Relaxed structures from a DFT study of these cases:
- an O vacancy with 2 N in place of 2 O beside it near the interface of amorphous SiO2 on amorphous InGaZnO4 (model 2)
- an O vacancy near the interface of amorphous SiO2 on amorphous InGaZnO4 (model 2)

They can include metastable forms and reference structures, such as a clean host or a free molecule. Learned potentials proposed many of the starting structures, and made any amorphous part.

A periodic cell (Ga20In20N2O147Si35Zn20, charge +1, net moment 1 μB), relaxed in r2SCAN:
244
Lattice="11 0 0 0 11 0 0 0 26.7144" pbc="T T T"
In 8.394 5.773 0.053
In 0.006 9.033 0.057
Zn 9.037 1.171 0.236
O 7.006 1.449 0.186
O 3.563 9.022 0.184
O 7.254 3.954 0.545
Zn 10.746 3.523 0.603
O 6.681 6.878 0.711
O 6.829 9.471 0.876
Zn 5.908 0.145 0.956
O 9.757 10.555 0.978
Ga 2.562 10.505 1.093
Zn 2.666 7.549 1.245
O 9.748 7.833 1.296
Zn 2.373 2.54 1.715
O 3.946 6.205 1.68
O 4.24 0.056 1.769
O 9.569 2.428 1.802
O 1.449 9.173 1.802
O 1.039 4.069 2.008
O 1.633 0.839 2.137
O 9.081 5.343 2.062
In 8.505 9.246 2.25
Zn 10.708 6.56 2.324
Zn 10.58 0.723 2.425
In 7.904 3.45 2.577
In 5.705 6.66 2.56
O 1.479 6.829 2.937
O 3.494 3.296 3.026
In 2.81 5.227 3.165
O 6.61 2.027 3.365
O 7.452 7.656 3.4
Ga 4.571 10.249 3.429
O 8.933 10.85 3.515
O 6.745 5.084 3.61
Ga 1.632 8.585 3.614
O 3.545 8.738 3.673
O 6.37 10.207 3.726
In 0.04 3.579 3.762
Ga 8.484 6.015 3.786
Zn 4.829 2.381 4.014
Zn 1.931 0.812 4.201
O 0.173 1.619 4.247
Ga 7.367 0.684 4.411
O 9.145 4.102 4.38
O 4.413 6.246 4.412
O 10.04 6.796 4.389
O 3.866 0.61 4.451
O 0.922 10.005 4.591
O 1.524 4.639 5.048
Zn 10.06 0.102 5.125
Zn 6.88 8.703 5.052
Ga 5.728 5.161 5.284
Ga 3.718 7.712 5.434
O 1.8 7.77 5.531
O 8.621 1.387 5.645
O 4.578 3.644 5.621
O 5.007 9.032 5.933
O 6.657 6.806 6.041
O 8.292 9.618 6.028
Ga 2.759 3.603 6.056
In 0.213 6.34 6.058
O 6.145 0.996 6.213
O 2.404 1.78 6.222
In 9.01 3.308 6.401
O 7.025 4.288 6.367
Ga 1.082 9.457 6.42
In 4.278 0.081 6.47
O 10.954 10.937 6.898
O 4.021 6.684 7.048
O 9.531 5.359 7.067
Zn 6.08 2.753 7.187
O 10.918 3.013 7.245
Ga 7.755 5.888 7.213
O 2.664 9.883 7.246
Zn 7.822 0.487 7.268
Ga 0.889 1.452 7.274
Zn 5.606 7.796 7.436
O 10.84 8.324 7.407
Ga 9.05 8.907 7.491
O 2.677 4.12 7.844
O 7.968 2.38 8.119
O 1.115 6.187 8.093
Ga 2.98 5.976 8.334
O 8.216 7.493 8.336
Zn 0.605 4.314 8.47
O 4.406 0.578 8.557
O 8.362 10.201 8.711
Zn 3.292 2.523 8.874
O 5.295 3.079 8.942
O 7.036 5.429 8.919
O 1.638 1.454 8.959
O 5.402 8.747 9.019
In 3.518 9.693 9.135
Ga 0.589 7.773 9.172
O 2.531 7.773 9.623
Ga 8.52 2.757 9.819
Ga 5.636 4.687 9.781
Ga 8.612 6.15 9.767
O 3.975 5.62 9.892
Zn 9.867 10.633 9.908
O 9.883 1.55 10.044
O 0.429 9.495 10.013
In 7.106 9 10.118
O 10.328 6.89 10.217
Ga 0.611 2.113 10.32
In 5.22 1.235 10.362
O 0.899 3.928 10.392
O 9.066 4.431 10.443
O 3.603 2.533 10.897
O 3.469 10.605 11.037
O 7.275 1.997 11.055
O 7.796 7.192 11.102
Ga 3.487 7.145 11.178
O 6.107 10.531 11.338
Zn 10.779 5.093 11.417
O 8.792 9.749 11.433
Ga 3.693 4.165 11.702
N 5.646 4.67 11.724
In 1.506 10.124 11.694
O 0.848 1.107 11.802
O 5.135 7.851 11.791
In 9.582 7.945 12.218
O 2.885 5.768 12.327
In 7.715 0.341 12.406
Zn 6.425 3.171 12.446
O 2.666 8.423 12.429
In 6.444 6.445 12.582
In 4.492 9.679 12.657
O 10.782 6.367 12.825
Zn 1.373 7.232 13.338
O 0.279 9.157 13.332
In 1.66 2.055 13.4
O 3.213 3.428 13.427
O 6.204 1.688 13.486
O 8.065 7.244 13.724
O 2.085 -0.001 13.823
O 10.949 3.211 13.868
O 8.519 10.968 14.182
O 5.358 10.445 14.337
In 3.419 5.211 14.382
O 5.32 6.154 14.477
Si 0.994 10.039 14.542
Si 5.565 0.97 14.816
O 2.173 6.649 15.147
O 4.1 1.581 15.287
Si 8.323 7.469 15.315
O 10.86 10.856 15.334
Si 9.31 10.353 15.414
Si 10.829 3.127 15.464
O 9.3 8.733 15.485
O 1.523 2.531 15.649
O 1.749 9.135 15.635
O 4.23 8.195 15.75
Si 5.417 7.099 15.826
N 9.337 2.381 15.878
O 6.62 1.319 16.002
O 9.014 6.206 16.023
O 6.865 7.75 15.989
Si 2.659 7.909 16.087
Si 3.079 2.439 16.183
O 3.769 3.977 16.275
O 10.831 4.404 16.474
Si 8.108 1.423 16.667
O 8.673 10.914 16.793
O 5.041 6.122 17.058
Si 9.739 5.379 17.206
Si 4.738 4.609 17.496
O 2.984 1.862 17.652
O 6.109 3.812 17.652
O 2.491 7.654 17.652
O 8.605 4.587 18.027
O 7.943 2.071 18.14
O 10.486 6.345 18.257
O 0.634 0.805 18.484
Si 7.47 3.565 18.527
O 3.868 4.561 18.825
Si 1.925 1.757 18.862
Si 2.588 7.921 19.244
O 1.373 3.21 19.291
O 9.823 9.759 19.365
O 3.029 9.435 19.583
Si 10.793 0.04 19.662
Si 10.853 6.596 19.824
O 3.689 6.954 19.89
O 1.168 7.526 19.88
O 2.845 1.077 19.999
O 7.203 3.74 20.095
Si 3.844 5.395 20.226
O 9.882 1.134 20.455
O 0.096 5.151 20.535
O 9.713 7.447 20.598
Si 2.539 10.605 20.598
Si 1.235 4.007 20.704
Si 9.268 8.996 20.729
O 0.941 10.492 20.675
O 5.249 5.291 20.951
O 2.626 4.762 21.066
O 7.675 9.054 21.059
Si 6.489 4.382 21.405
O 0.96 2.863 21.811
Si 9.358 0.604 21.907
O 9.806 9.998 21.945
O 7.738 0.542 22.01
O 3.161 10.546 22.053
O 7.474 5.351 22.196
O 5.875 3.179 22.282
Si 7.201 10.011 22.312
O 5.61 9.876 22.379
O 10.018 1.552 23.03
Si 4.371 10.617 23.094
Si 0.464 2.273 23.227
O 9.701 4.989 23.395
O 8.8 7.381 23.352
O 4.869 1.09 23.498
Si 8.31 5.83 23.492
Si 5.315 2.62 23.667
O 7.81 9.698 23.789
O 1.39 1.206 24.04
O 3.969 3.385 24.213
O 0.537 3.489 24.274
O 0.989 6.015 24.285
Si 8.871 8.621 24.395
O 3.839 9.902 24.424
Si 10.831 4.906 24.517
O 6.478 2.82 24.785
O 3.265 7.317 24.841
O 10.308 9.136 24.837
O 7.58 5.564 24.878
Si 2.084 6.367 25.421
O 5.612 8.348 25.429
Si 4.021 8.642 25.402
Si 1.224 1.254 25.668
Si 3.475 3.52 25.745
O 8.184 8.091 25.8
O 2.751 4.944 25.961
O 10.259 4.929 26.054
O 10.808 1.83 26.209
O 2.405 2.34 26.268
O 1.547 10.787 26.259
Si 6.38 2.903 26.402
Si 6.752 8.231 26.536
O 1.312 7.151 26.603
O 4.772 3.17 26.701

A periodic cell (Ga20In20N2O147Si35Zn20, charge +3, net moment 1 μB), relaxed in r2SCAN:
244
Lattice="11 0 0 0 11 0 0 0 26.7144" pbc="T T T"
O 4.735 3.095 0.023
O 1.298 7.022 0.054
In 0.044 9.079 0.09
Zn 8.971 1.154 0.228
O 6.976 1.389 0.202
O 3.581 9.076 0.217
Zn 10.67 3.446 0.549
O 7.216 3.898 0.552
O 6.676 6.852 0.706
O 6.867 9.44 0.895
Zn 5.887 0.071 0.969
Ga 2.564 10.55 1.126
O 9.752 10.586 1.058
Zn 2.748 7.628 1.303
O 9.872 7.867 1.344
Zn 2.299 2.611 1.659
O 3.967 6.231 1.705
Zn 10.991 6.304 1.675
O 4.232 0.085 1.818
O 9.524 2.397 1.784
O 1.474 9.196 1.822
O 0.946 4.172 1.911
O 9.125 5.378 1.991
O 1.598 0.89 2.145
In 8.541 9.176 2.272
Zn 10.564 0.754 2.47
In 7.928 3.49 2.591
In 5.75 6.659 2.566
O 1.398 6.797 2.962
O 3.336 3.305 3.075
In 2.843 5.303 3.214
O 6.598 2.081 3.375
O 7.476 7.677 3.398
Ga 4.572 10.232 3.459
O 9.016 10.837 3.496
O 6.829 5.122 3.599
Ga 1.548 8.551 3.624
In 0.132 3.628 3.747
Ga 8.646 6.096 3.711
O 3.507 8.741 3.678
O 6.397 10.225 3.718
Zn 4.779 2.405 3.927
Zn 1.933 0.846 4.24
O 0.148 1.643 4.207
O 9.238 4.151 4.342
Ga 7.287 0.728 4.434
O 4.461 6.263 4.418
O 3.878 0.617 4.464
O 0.887 10.022 4.601
O 9.909 6.98 4.654
O 1.554 4.675 5.064
Zn 6.93 8.687 5.069
Zn 10.056 0.029 5.164
Ga 5.801 5.165 5.25
Ga 3.732 7.739 5.421
O 1.81 7.801 5.525
O 8.644 1.355 5.578
O 4.636 3.647 5.561
O 5.053 9.044 5.901
Ga 2.814 3.626 6.045
In 0.263 6.365 6.049
O 8.374 9.64 6.006
O 6.653 6.794 6.091
O 6.195 0.975 6.19
O 2.368 1.818 6.171
In 9.042 3.28 6.314
O 7.097 4.276 6.333
Ga 1.119 9.489 6.432
In 4.322 0.066 6.464
O 0 10.995 6.905
Zn 6.116 2.756 7.116
O 9.574 5.323 7.107
O 3.965 6.761 7.053
Ga 7.782 5.864 7.223
O 2.704 9.906 7.245
Zn 7.869 0.462 7.259
Ga 0.921 1.524 7.318
O 10.886 3.028 7.307
Zn 5.584 7.791 7.448
O 10.912 8.355 7.443
Ga 9.113 8.89 7.477
O 2.843 4.11 7.811
O 8.021 2.33 8.061
O 1.094 6.122 8.152
Ga 2.973 5.915 8.305
O 8.275 7.472 8.3
O 4.424 0.612 8.533
Zn 10.919 4.56 8.47
O 8.428 10.185 8.698
Zn 3.389 2.548 8.842
O 5.414 3.071 8.886
O 1.709 1.531 8.988
O 7.141 5.362 8.962
O 5.465 8.822 8.989
In 3.548 9.711 9.142
Ga 0.664 7.806 9.189
O 2.568 7.795 9.623
Ga 8.579 2.744 9.743
Ga 8.679 6.221 9.738
Ga 5.622 4.681 9.751
O 4.057 5.687 9.841
Zn 9.917 10.643 9.918
O 9.478 4.427 10.031
O 0.486 9.525 10.025
O 9.955 1.576 10.058
In 7.147 9.045 10.135
O 10.403 6.921 10.24
In 5.33 1.256 10.292
Ga 0.681 2.096 10.371
O 1.168 3.86 10.821
O 3.888 2.705 10.872
O 3.506 10.629 11.036
O 7.347 2.11 11.063
Ga 3.579 7.132 11.14
O 7.895 7.237 11.095
O 6.168 10.601 11.325
Zn 10.867 5.167 11.43
O 8.83 9.806 11.438
Ga 2.866 3.989 11.617
N 6.091 4.788 11.64
O 5.216 7.904 11.744
In 1.563 10.085 11.726
O 0.906 1.06 11.83
In 9.655 8.005 12.248
O 3.033 5.727 12.29
In 7.767 0.42 12.413
Zn 6.216 3.158 12.445
O 2.73 8.382 12.416
In 6.543 6.595 12.638
In 4.523 9.707 12.648
O 10.834 6.382 12.845
O 0.292 9.111 13.331
O 2.901 3.388 13.401
Zn 1.446 7.21 13.367
O 6.114 1.69 13.466
In 1.453 1.899 13.603
O 8.163 7.309 13.737
O 2.085 10.901 13.883
O 10.799 3.115 13.975
O 8.495 10.942 14.189
In 3.481 5.12 14.338
O 5.349 6.149 14.422
O 5.321 10.446 14.353
Si 0.97 9.956 14.588
Si 5.497 0.975 14.823
O 2.229 6.564 15.12
O 4.027 1.598 15.272
O 10.85 10.852 15.32
Si 8.345 7.499 15.35
Si 9.29 10.363 15.44
O 9.334 8.746 15.541
Si 10.743 3.125 15.579
O 4.213 8.172 15.709
O 1.668 9.006 15.67
O 1.455 2.52 15.75
Si 5.42 7.099 15.787
O 6.849 7.795 15.922
O 6.564 1.325 15.991
N 9.261 2.385 15.987
O 8.963 6.209 16.06
Si 2.662 7.825 16.091
Si 3.038 2.443 16.227
O 3.755 3.974 16.258
O 10.792 4.429 16.532
Si 8.029 1.402 16.714
O 8.618 10.9 16.804
O 5.088 6.097 17
Si 9.672 5.38 17.257
Si 4.704 4.623 17.503
O 2.998 1.878 17.699
O 6.031 3.777 17.736
O 2.547 7.566 17.656
O 8.537 4.545 18.026
O 7.849 2.019 18.191
O 10.391 6.354 18.311
O 0.63 0.812 18.512
Si 7.417 3.528 18.569
O 3.774 4.665 18.785
Si 1.921 1.761 18.902
Si 2.583 7.92 19.24
O 1.367 3.215 19.32
O 9.807 9.768 19.398
O 2.989 9.454 19.524
Si 10.783 0.047 19.69
O 1.146 7.538 19.842
Si 10.834 6.609 19.855
O 2.835 1.078 20.041
O 3.671 6.999 19.971
O 7.222 3.695 20.144
Si 3.826 5.426 20.229
O 9.872 1.142 20.484
O 0.104 5.168 20.564
Si 2.526 10.588 20.594
Si 1.239 4.022 20.726
O 9.726 7.463 20.666
O 0.929 10.491 20.701
Si 9.268 9.007 20.769
O 5.261 5.276 20.883
O 2.638 4.762 21.089
O 7.676 9.05 21.105
Si 6.49 4.396 21.406
O 0.956 2.888 21.843
Si 9.342 0.617 21.934
O 9.797 10.014 21.988
O 3.164 10.466 22.04
O 7.723 0.542 22.059
O 7.485 5.4 22.15
O 5.869 3.232 22.326
O 5.617 9.842 22.435
Si 7.203 10.005 22.354
O 9.997 1.574 23.056
Si 4.358 10.592 23.089
Si 0.448 2.281 23.239
O 9.697 4.982 23.405
O 8.851 7.381 23.388
O 4.83 1.085 23.454
Si 8.311 5.84 23.459
Si 5.293 2.603 23.666
O 7.812 9.688 23.838
O 1.372 1.195 24.042
O 3.946 3.356 24.235
O 0.526 3.481 24.317
O 0.978 6.021 24.375
Si 8.883 8.62 24.425
O 3.819 9.901 24.44
Si 10.818 4.902 24.53
O 6.441 2.764 24.81
O 7.521 5.546 24.811
O 10.303 9.175 24.901
O 3.217 7.326 24.969
Si 4.017 8.662 25.432
Si 2.08 6.317 25.516
O 5.606 8.351 25.456
Si 1.187 1.226 25.658
Si 3.459 3.471 25.759
O 8.202 8.045 25.822
O 2.76 4.9 26.016
O 10.226 4.931 26.073
O 10.755 1.767 26.195
O 2.356 2.317 26.285
O 1.525 10.772 26.287
Si 6.339 2.834 26.419
Si 6.764 8.212 26.54
In 8.294 5.681 26.694

A periodic cell (Ga20In20N2O147Si35Zn20, charge +2, net moment 2 μB), relaxed in r2SCAN:
244
Lattice="11 0 0 0 11 0 0 0 26.7144" pbc="T T T"
In 8.339 5.743 0.03
In 0.016 9.019 0.085
Zn 9.001 1.182 0.215
O 6.974 1.436 0.168
O 3.532 9.033 0.18
O 7.215 3.936 0.542
Zn 10.704 3.521 0.593
O 6.659 6.875 0.738
Zn 5.869 0.136 0.93
O 6.801 9.464 0.894
O 9.728 10.577 1.036
Ga 2.547 10.504 1.107
Zn 2.664 7.545 1.248
O 9.749 7.862 1.336
Zn 2.318 2.543 1.687
O 3.93 6.19 1.691
O 4.225 0.047 1.795
O 9.533 2.407 1.788
O 1.441 9.176 1.825
O 0.995 4.069 2
O 9.051 5.343 2.049
O 1.603 0.837 2.167
Zn 10.695 6.538 2.32
In 8.443 9.193 2.279
Zn 10.549 0.715 2.456
In 7.873 3.431 2.559
In 5.684 6.63 2.583
O 1.467 6.826 2.932
O 3.424 3.266 3.031
In 2.789 5.218 3.17
O 6.581 2.006 3.362
O 7.431 7.62 3.439
Ga 4.577 10.22 3.441
O 8.994 10.816 3.495
O 6.731 5.053 3.624
Ga 1.633 8.572 3.633
O 3.549 8.714 3.691
O 6.395 10.175 3.744
In 0.035 3.575 3.768
Ga 8.475 5.977 3.793
Zn 4.784 2.358 3.984
O 0.103 1.582 4.19
Zn 1.912 0.82 4.269
O 9.118 4.056 4.355
O 4.397 6.205 4.439
O 10.043 6.736 4.386
O 3.873 0.572 4.483
Ga 7.282 0.688 4.458
O 0.902 9.992 4.618
O 1.505 4.635 5.038
Zn 6.885 8.639 5.109
Zn 10.03 10.976 5.169
Ga 5.721 5.113 5.301
Ga 3.713 7.666 5.468
O 1.802 7.757 5.53
O 8.626 1.301 5.614
O 4.577 3.588 5.596
O 5.032 8.969 5.943
Ga 2.745 3.581 6.037
O 8.397 9.54 5.973
O 2.27 1.783 6.134
In 0.239 6.334 6.058
O 6.62 6.74 6.102
O 6.178 0.944 6.205
In 8.967 3.251 6.343
O 7.019 4.239 6.396
Ga 1.102 9.467 6.453
In 4.329 10.995 6.48
O 10.964 10.96 6.907
O 9.516 5.338 7.037
O 3.944 6.668 7.112
Zn 6.062 2.716 7.223
O 2.697 9.855 7.248
Zn 7.845 0.44 7.29
Ga 0.837 1.522 7.32
O 10.834 3.048 7.284
Ga 7.712 5.826 7.298
O 10.89 8.305 7.408
Zn 5.555 7.718 7.499
Ga 9.091 8.848 7.496
O 2.761 4.038 7.803
O 7.967 2.301 8.073
O 1.037 6.092 8.178
Ga 2.903 5.824 8.344
O 8.246 7.439 8.32
O 4.405 0.605 8.528
Zn 10.827 4.557 8.524
O 8.421 10.164 8.686
Zn 3.338 2.476 8.827
O 1.625 1.506 8.976
O 5.363 3.075 8.986
O 7.039 5.409 9.031
O 5.452 8.822 8.984
Ga 0.641 7.798 9.214
In 3.528 9.697 9.158
O 2.56 7.774 9.638
Ga 8.546 2.742 9.751
Ga 8.691 6.197 9.804
Ga 5.609 4.662 9.917
O 0.545 9.584 9.93
Zn 9.927 10.652 9.898
O 9.95 1.591 10.036
O 9.42 4.417 9.957
O 3.836 5.484 9.96
In 7.133 9.025 10.144
O 10.326 7.076 10.274
In 5.257 1.261 10.363
Ga 0.681 2.123 10.401
O 3.625 2.503 10.841
O 7.327 2.101 11.05
O 1.174 3.831 10.992
O 3.506 10.624 11.039
O 7.843 7.226 11.106
Ga 3.49 7.15 11.2
O 6.157 10.578 11.327
O 8.836 9.803 11.412
Ga 3.071 4.135 11.465
O 5.156 7.874 11.741
In 1.544 10.104 11.691
N 5.671 4.776 11.806
O 0.807 1.049 11.865
In 9.636 7.976 12.217
Zn 0.09 4.765 12.266
O 2.766 5.828 12.329
In 7.779 0.431 12.361
Zn 6.246 3.219 12.505
O 2.709 8.449 12.457
In 6.503 6.5 12.595
In 4.53 9.696 12.66
O 10.779 6.424 13.006
O 3.12 3.453 13.304
O 0.293 9.182 13.303
O 6.144 1.664 13.418
In 1.71 1.976 13.427
Zn 1.433 7.259 13.416
O 8.088 7.363 13.716
O 10.997 3.384 13.789
O 2.164 10.948 13.848
O 8.601 0.128 14.144
In 3.589 5.202 14.233
O 5.355 10.451 14.364
O 5.382 6.253 14.477
Si 1.029 10.015 14.539
Si 5.543 0.993 14.789
O 2.309 6.584 15.137
O 4.069 1.627 15.24
Si 8.345 7.579 15.307
O 10.931 10.907 15.304
Si 10.829 3.235 15.402
O 9.32 8.845 15.449
Si 9.361 10.459 15.375
O 1.496 2.594 15.579
O 1.708 9.032 15.61
N 9.332 2.469 15.751
Si 5.453 7.168 15.847
O 4.248 8.243 15.807
O 6.619 1.4 15.941
O 9.054 6.322 16.006
O 6.893 7.843 15.998
Si 3.063 2.503 16.147
Si 2.687 7.861 16.096
O 3.796 4.014 16.213
O 10.802 4.468 16.449
Si 8.117 1.514 16.589
O 8.711 0.021 16.743
O 5.119 6.142 17.048
Si 9.714 5.454 17.192
Si 4.714 4.652 17.477
O 2.919 1.923 17.606
O 6.039 3.804 17.739
O 2.493 7.619 17.662
O 8.527 4.684 17.957
O 7.984 2.156 18.064
O 10.475 6.359 18.281
O 0.596 0.824 18.468
Si 7.463 3.613 18.517
O 3.748 4.657 18.739
Si 1.886 1.78 18.837
Si 2.579 7.932 19.248
O 1.331 3.222 19.294
O 9.801 9.768 19.372
O 3.007 9.456 19.555
Si 10.766 0.058 19.654
Si 10.849 6.614 19.844
O 2.832 1.092 19.949
O 3.672 6.987 19.941
O 1.154 7.553 19.887
O 7.29 3.736 20.108
Si 3.822 5.41 20.184
O 9.851 1.144 20.455
O 0.104 5.174 20.563
O 9.707 7.458 20.624
Si 2.523 10.628 20.568
Si 1.232 4.017 20.709
Si 9.257 9.006 20.74
O 0.925 10.526 20.664
O 5.269 5.247 20.81
O 2.641 4.746 21.057
O 7.665 9.054 21.078
Si 6.499 4.39 21.37
O 0.96 2.874 21.821
Si 9.339 0.613 21.909
O 7.719 0.545 22.032
O 9.793 10.01 21.958
O 3.149 10.572 22.025
O 7.428 5.4 22.186
O 5.861 3.213 22.271
Si 7.183 10.012 22.322
O 5.592 9.874 22.385
O 10 1.564 23.031
Si 4.35 10.628 23.075
Si 0.447 2.279 23.224
O 9.652 4.969 23.4
O 8.818 7.381 23.392
O 4.849 1.103 23.477
Si 8.277 5.84 23.486
Si 5.292 2.634 23.643
O 7.778 9.691 23.808
O 1.367 1.205 24.045
O 3.941 3.386 24.204
O 0.511 3.489 24.284
O 0.94 6.024 24.298
Si 8.842 8.629 24.422
O 3.816 9.913 24.413
Si 10.79 4.901 24.513
O 6.449 2.825 24.773
O 3.224 7.328 24.845
O 7.523 5.574 24.864
O 10.259 9.188 24.899
Si 2.05 6.368 25.42
O 5.579 8.345 25.446
Si 3.989 8.653 25.392
Si 1.19 1.25 25.667
Si 3.444 3.519 25.732
O 8.157 8.08 25.825
O 2.723 4.946 25.957
O 10.215 4.926 26.054
O 10.771 1.818 26.211
O 2.367 2.343 26.274
O 1.511 10.791 26.286
Si 6.341 2.891 26.384
Si 6.719 8.221 26.549
O 1.291 7.149 26.62
O 4.736 3.157 26.695

A periodic cell (Ga20In20N2O147Si35Zn20, charge +2, net moment 2 μB), relaxed in r2SCAN:
244
Lattice="11 0 0 0 11 0 0 0 26.7144" pbc="T T T"
O 4.757 3.162 -0.002
In 8.359 5.726 0.01
In 0.04 9.034 0.081
Zn 9.025 1.202 0.231
O 6.996 1.433 0.198
O 3.574 9.032 0.193
O 7.243 3.93 0.545
Zn 10.738 3.532 0.598
O 6.681 6.859 0.712
Zn 5.888 0.111 0.915
O 6.837 9.455 0.879
O 9.754 10.598 1.046
Ga 2.576 10.511 1.103
Zn 2.68 7.552 1.242
O 9.781 7.895 1.345
Zn 2.352 2.554 1.691
O 3.943 6.19 1.671
O 4.248 0.061 1.79
O 9.566 2.426 1.8
O 1.465 9.188 1.813
O 1.023 4.075 2.009
O 9.077 5.36 2.035
O 1.627 0.849 2.16
Zn 10.714 6.55 2.31
In 8.473 9.224 2.281
Zn 10.584 0.732 2.464
In 7.906 3.449 2.574
In 5.701 6.641 2.551
O 1.486 6.838 2.922
O 3.452 3.283 3.038
In 2.804 5.23 3.161
O 6.609 2.051 3.404
O 7.444 7.649 3.399
Ga 4.607 10.244 3.442
O 9.015 10.862 3.496
O 6.754 5.08 3.602
Ga 1.644 8.585 3.618
O 3.566 8.741 3.673
O 6.427 10.225 3.733
In 0.056 3.579 3.778
Ga 8.49 6.009 3.772
Zn 4.807 2.39 3.999
Zn 1.942 0.818 4.245
O 0.139 1.587 4.207
O 9.148 4.085 4.364
O 4.421 6.237 4.401
O 10.052 6.774 4.372
O 3.9 0.598 4.47
Ga 7.3 0.731 4.499
O 0.919 10.005 4.597
O 1.528 4.648 5.037
Zn 6.907 8.682 5.065
Zn 10.017 10.988 5.178
Ga 5.736 5.16 5.277
Ga 3.739 7.71 5.426
O 1.818 7.772 5.516
O 4.586 3.638 5.621
O 8.645 1.348 5.664
O 5.045 9.03 5.918
O 8.439 9.561 5.911
Ga 2.761 3.612 6.047
O 6.665 6.805 6.035
In 0.219 6.35 6.055
O 6.182 0.99 6.226
O 2.364 1.792 6.152
In 9.015 3.32 6.391
O 7.035 4.289 6.353
Ga 1.109 9.449 6.424
In 4.314 0.056 6.485
O 10.975 10.942 6.89
O 4.03 6.683 7.033
O 9.537 5.365 7.05
Zn 6.063 2.786 7.191
O 10.927 3.03 7.205
Ga 7.764 5.893 7.212
O 2.69 9.876 7.238
Ga 0.892 1.47 7.266
Zn 7.846 0.563 7.353
Zn 5.611 7.779 7.445
O 10.862 8.328 7.398
Ga 9.07 8.902 7.47
O 2.682 4.125 7.829
O 7.969 2.425 8.117
O 1.122 6.19 8.077
Ga 2.986 5.986 8.33
O 8.214 7.506 8.316
O 4.416 0.586 8.548
Zn 0.599 4.324 8.458
O 8.367 10.202 8.662
O 1.656 1.472 8.936
Zn 3.3 2.556 8.889
O 5.3 3.089 8.946
O 7.042 5.438 8.912
O 5.41 8.775 8.996
In 3.516 9.699 9.146
Ga 0.598 7.776 9.174
O 2.537 7.771 9.608
Ga 8.529 2.766 9.832
Ga 5.644 4.698 9.788
Ga 8.614 6.158 9.772
O 3.992 5.636 9.876
Zn 9.867 10.63 9.904
O 9.899 1.551 9.971
O 0.444 9.509 9.99
In 7.098 8.998 10.123
O 10.327 6.897 10.201
Ga 0.619 2.115 10.303
In 5.21 1.234 10.376
O 0.887 3.932 10.367
O 9.065 4.439 10.448
O 3.604 2.542 10.896
O 3.465 10.618 11.036
O 7.288 1.991 11.051
O 7.793 7.196 11.101
Ga 3.49 7.138 11.176
O 6.099 10.531 11.33
Zn 10.784 5.095 11.416
O 8.786 9.754 11.403
Ga 3.713 4.158 11.73
N 5.659 4.671 11.725
In 1.498 10.131 11.694
O 0.838 1.117 11.788
O 5.138 7.858 11.775
In 9.575 7.954 12.232
O 2.896 5.762 12.325
In 7.697 0.331 12.416
Zn 6.449 3.175 12.448
O 2.66 8.423 12.411
In 6.438 6.454 12.594
In 4.479 9.674 12.661
O 10.783 6.373 12.811
Zn 1.374 7.23 13.338
O 0.266 9.156 13.318
In 1.645 2.055 13.404
O 3.208 3.423 13.433
O 6.195 1.687 13.476
O 8.063 7.256 13.726
O 2.068 10.995 13.804
O 10.94 3.21 13.869
O 8.506 10.916 14.172
O 5.357 10.446 14.326
In 3.409 5.202 14.402
O 5.311 6.154 14.474
Si 0.979 10.037 14.535
Si 5.558 0.971 14.813
O 2.165 6.652 15.139
O 4.092 1.574 15.286
Si 8.319 7.463 15.325
O 10.846 10.855 15.324
Si 9.3 10.339 15.421
Si 10.823 3.125 15.468
O 9.304 8.72 15.506
O 1.517 2.521 15.645
O 1.742 9.134 15.618
O 4.222 8.198 15.741
Si 5.406 7.099 15.827
N 9.332 2.377 15.881
O 6.619 1.319 15.991
O 9.004 6.19 16.017
O 6.858 7.741 15.991
Si 2.651 7.912 16.082
Si 3.071 2.427 16.19
O 3.756 3.967 16.282
O 10.832 4.402 16.474
Si 8.101 1.421 16.672
O 8.663 10.911 16.792
O 5.012 6.121 17.051
Si 9.736 5.375 17.206
Si 4.734 4.604 17.497
O 6.115 3.82 17.627
O 2.476 7.66 17.644
O 2.973 1.845 17.655
O 8.61 4.577 18.03
O 7.929 2.067 18.143
O 10.476 6.348 18.255
O 0.621 0.8 18.496
Si 7.463 3.567 18.52
O 3.887 4.544 18.839
Si 1.917 1.748 18.87
Si 2.577 7.919 19.238
O 1.372 3.206 19.293
O 9.808 9.757 19.381
O 3.017 9.432 19.581
Si 10.781 0.036 19.674
Si 10.845 6.594 19.823
O 3.68 6.949 19.873
O 1.159 7.523 19.878
O 2.834 1.07 20.012
O 7.178 3.752 20.084
Si 3.84 5.396 20.228
O 9.872 1.127 20.474
O 0.088 5.147 20.533
O 9.709 7.441 20.609
Si 2.526 10.594 20.603
Si 1.231 4.007 20.702
Si 9.262 8.988 20.744
O 0.929 10.485 20.686
O 5.237 5.311 20.975
O 2.619 4.764 21.066
O 7.67 9.041 21.084
Si 6.49 4.409 21.398
O 0.956 2.866 21.816
Si 9.355 0.594 21.926
O 7.735 0.532 22.045
O 9.798 9.987 21.969
O 3.147 10.52 22.06
O 7.496 5.388 22.159
O 5.899 3.211 22.299
Si 7.196 10.001 22.33
O 5.604 9.871 22.396
O 10.019 1.546 23.047
Si 4.362 10.621 23.089
Si 0.464 2.271 23.227
O 9.7 4.966 23.39
O 8.862 7.376 23.384
O 4.846 1.107 23.464
Si 8.323 5.833 23.469
Si 5.31 2.627 23.658
O 7.79 9.671 23.814
O 1.391 1.202 24.047
O 3.967 3.392 24.218
O 0.545 3.483 24.285
O 0.979 6.021 24.293
Si 8.874 8.623 24.416
O 3.849 9.926 24.445
Si 10.83 4.899 24.51
O 6.464 2.793 24.794
O 7.557 5.556 24.837
O 3.256 7.332 24.851
O 10.281 9.202 24.896
Si 2.079 6.373 25.422
O 5.614 8.342 25.438
Si 4.024 8.652 25.403
Si 1.215 1.256 25.669
Si 3.468 3.525 25.744
O 8.195 8.057 25.817
O 10.248 4.927 26.048
O 2.744 4.95 25.966
O 10.798 1.825 26.217
O 2.392 2.346 26.279
O 1.538 10.794 26.284
Si 6.36 2.882 26.404
Si 6.756 8.211 26.537
O 1.31 7.158 26.612
